Relaxed structures: Fm-3m Au(110) on R-3m KBiS2(10-14)

9 cells of Au(110) on 3 of KBiS2(10-14), with [1-1-4] along [20-2-1]; the film is strained by +0.3% and −0.1% in the plane and −0.1% along its normal. The learned potential PET-MAD placed the film on the substrate, for up to three pairs of terminations. DFT then relaxed up to 6 Å on each side of the interface, with the rest of the substrate held and the rest of the film rigid, and the same atoms of each slab alone.

The interface (Au72Bi21K21S42), relaxed in r2SCAN+rVV10:
156
Lattice="0 8.7516 0 -12.3236 0 0 0 0 44.8" pbc="T T F"
K -12.32 5.927 7.045
K -8.212 5.927 7.045
K -4.104 5.927 7.045
S -10.271 8.368 7.147
S -6.163 8.368 7.147
S -2.055 8.368 7.147
Bi -8.219 1.424 7.34
Bi -4.111 1.424 7.34
Bi -0.003 1.424 7.34
S -10.269 3.549 7.394
S -6.161 3.549 7.394
S -2.053 3.549 7.394
S -12.321 1.493 9.947
S -8.214 1.493 9.947
S -4.106 1.493 9.947
Bi -10.268 3.572 10.068
Bi -6.16 3.572 10.068
Bi -2.052 3.572 10.068
K -10.266 7.834 10.2
K -6.158 7.834 10.2
K -2.05 7.834 10.2
S -12.322 5.46 10.289
S -8.214 5.46 10.289
S -4.106 5.46 10.289
S -10.27 3.449 13.048
S -6.162 3.449 13.048
S -2.054 3.449 13.048
K -8.216 1.039 13.191
K -4.108 1.039 13.191
K 0 1.039 13.191
Bi -8.216 5.415 13.191
Bi -4.108 5.415 13.191
Bi 0 5.415 13.191
S -10.27 7.381 13.334
S -6.162 7.381 13.334
S -2.054 7.381 13.334
S -8.216 5.377 16.037
S -4.108 5.377 16.037
S 0 5.377 16.037
K -10.27 2.967 16.18
K -6.162 2.967 16.18
K -2.054 2.967 16.18
Bi -10.27 7.343 16.18
Bi -6.162 7.343 16.18
Bi -2.054 7.343 16.18
S -8.216 0.557 16.324
S -4.108 0.557 16.324
S 0 0.557 16.324
S -10.27 7.305 19.027
S -6.162 7.305 19.027
S -2.054 7.305 19.027
Bi -8.216 0.519 19.17
Bi -4.108 0.519 19.17
Bi 0 0.519 19.17
K -8.216 4.895 19.17
K -4.108 4.895 19.17
K 0 4.895 19.17
S -10.27 2.486 19.313
S -6.162 2.486 19.313
S -2.054 2.486 19.313
S -8.187 0.506 22.033
S -4.111 0.498 22.024
S -0.025 0.508 21.999
Bi -6.199 2.441 22.144
Bi -2.026 2.448 22.173
Bi -10.253 2.53 22.176
K -2.048 6.83 22.194
K -10.252 6.866 22.202
S -12.303 4.437 22.289
K -6.18 6.846 22.265
S -8.204 4.433 22.366
S -4.123 4.453 22.426
S -10.258 2.481 24.885
K -12.317 0.12 25.027
S -2.081 2.406 24.961
S -6.188 2.454 25.09
K -8.254 0.195 25.248
Bi -3.988 4.273 25.155
Bi -12.249 4.486 25.188
K -4.142 8.7 25.16
Bi -8.274 4.412 25.325
S -2.042 6.279 25.39
S -10.306 6.499 25.386
S -6.261 6.436 25.567
Au -6.159 2.118 27.597
Au -10.389 7.739 27.607
Au -2.095 5.128 27.662
Au -4.866 6.037 27.67
Au -7.592 6.857 27.724
Au -8.936 3.08 27.762
Au -3.42 1.22 27.886
Au -11.643 4.023 27.874
Au -0.819 0.141 27.957
Au -8.277 0.577 28.898
Au -10.951 1.491 28.945
Au -4.141 3.652 28.997
Au -5.555 8.479 28.999
Au -1.396 2.675 29.083
Au -6.885 4.47 29.089
Au -0.07 6.46 29.148
Au -2.887 7.467 29.122
Au -9.592 5.466 29.163
Au -6.211 2.08 30.488
Au -4.885 6 30.54
Au -7.569 6.982 30.544
Au -10.306 7.928 30.511
Au -8.957 2.979 30.599
Au -11.644 4.002 30.65
Au -2.118 5.029 30.553
Au -0.749 0.164 30.695
Au -3.48 1.157 30.669
Au -8.253 0.62 31.994
Au -10.986 1.574 31.995
Au -1.42 2.616 32.008
Au -4.186 3.574 31.998
Au -6.901 4.513 32.003
Au -9.611 5.51 32.03
Au -0.038 6.461 32.024
Au -2.815 7.414 32.028
Au -5.548 8.42 32.002
Au -0.736 0.148 33.479
Au -3.474 1.12 33.479
Au -6.213 2.092 33.479
Au -8.951 3.065 33.479
Au -11.69 4.037 33.479
Au -2.105 5.01 33.479
Au -4.843 5.982 33.479
Au -7.582 6.954 33.479
Au -10.321 7.927 33.479
Au -8.265 0.63 34.89
Au -11.004 1.602 34.89
Au -1.419 2.575 34.89
Au -4.157 3.547 34.89
Au -6.896 4.52 34.89
Au -9.635 5.492 34.89
Au -0.05 6.464 34.89
Au -2.788 7.437 34.89
Au -5.527 8.409 34.89
Au -0.733 0.141 36.473
Au -3.471 1.113 36.473
Au -6.21 2.086 36.473
Au -8.949 3.058 36.473
Au -11.687 4.031 36.473
Au -2.102 5.003 36.473
Au -4.841 5.975 36.473
Au -7.579 6.948 36.473
Au -10.318 7.92 36.473
Au -8.261 0.627 37.727
Au -11 1.599 37.727
Au -1.415 2.571 37.727
Au -4.153 3.544 37.727
Au -6.892 4.516 37.727
Au -9.63 5.489 37.727
Au -0.045 6.461 37.727
Au -2.784 7.433 37.727
Au -5.522 8.406 37.727

The strained slab of Fm-3m Au(110) alone (Au72), relaxed in r2SCAN+rVV10:
72
Lattice="0 8.7516 0 -12.3236 0 0 0 0 23.04" pbc="T T F"
Au -0.736 0.149 6.567
Au -3.474 1.122 6.567
Au -6.213 2.094 6.567
Au -8.951 3.067 6.567
Au -11.69 4.039 6.567
Au -2.105 5.011 6.567
Au -4.843 5.984 6.567
Au -7.582 6.956 6.567
Au -10.321 7.928 6.567
Au -8.267 0.636 7.81
Au -11.006 1.608 7.81
Au -1.421 2.581 7.81
Au -4.16 3.553 7.81
Au -6.898 4.525 7.81
Au -9.637 5.498 7.81
Au -0.052 6.47 7.81
Au -2.79 7.443 7.81
Au -5.529 8.415 7.81
Au -0.739 0.151 9.384
Au -3.478 1.123 9.384
Au -6.216 2.096 9.384
Au -8.955 3.068 9.384
Au -11.693 4.041 9.384
Au -2.108 5.013 9.384
Au -4.847 5.985 9.384
Au -7.585 6.958 9.384
Au -10.324 7.93 9.384
Au -8.271 0.638 10.779
Au -11.009 1.61 10.779
Au -1.424 2.583 10.779
Au -4.163 3.555 10.779
Au -6.901 4.527 10.779
Au -9.64 5.5 10.779
Au -0.055 6.472 10.779
Au -2.793 7.445 10.779
Au -5.532 8.417 10.779
Au -0.74 0.152 12.262
Au -3.479 1.124 12.262
Au -6.217 2.096 12.262
Au -8.956 3.069 12.262
Au -11.694 4.041 12.262
Au -2.11 5.014 12.262
Au -4.848 5.986 12.262
Au -7.587 6.958 12.262
Au -10.325 7.931 12.262
Au -8.27 0.634 13.673
Au -11.008 1.606 13.673
Au -1.424 2.579 13.673
Au -4.162 3.551 13.673
Au -6.901 4.524 13.673
Au -9.639 5.496 13.673
Au -0.054 6.468 13.673
Au -2.793 7.441 13.673
Au -5.531 8.413 13.673
Au -0.738 0.145 15.256
Au -3.476 1.117 15.256
Au -6.215 2.09 15.256
Au -8.953 3.062 15.256
Au -11.692 4.035 15.256
Au -2.107 5.007 15.256
Au -4.846 5.979 15.256
Au -7.584 6.952 15.256
Au -10.323 7.924 15.256
Au -8.266 0.631 16.51
Au -11.004 1.603 16.51
Au -1.419 2.575 16.51
Au -4.158 3.548 16.51
Au -6.897 4.52 16.51
Au -9.635 5.493 16.51
Au -0.05 6.465 16.51
Au -2.789 7.437 16.51
Au -5.527 8.41 16.51
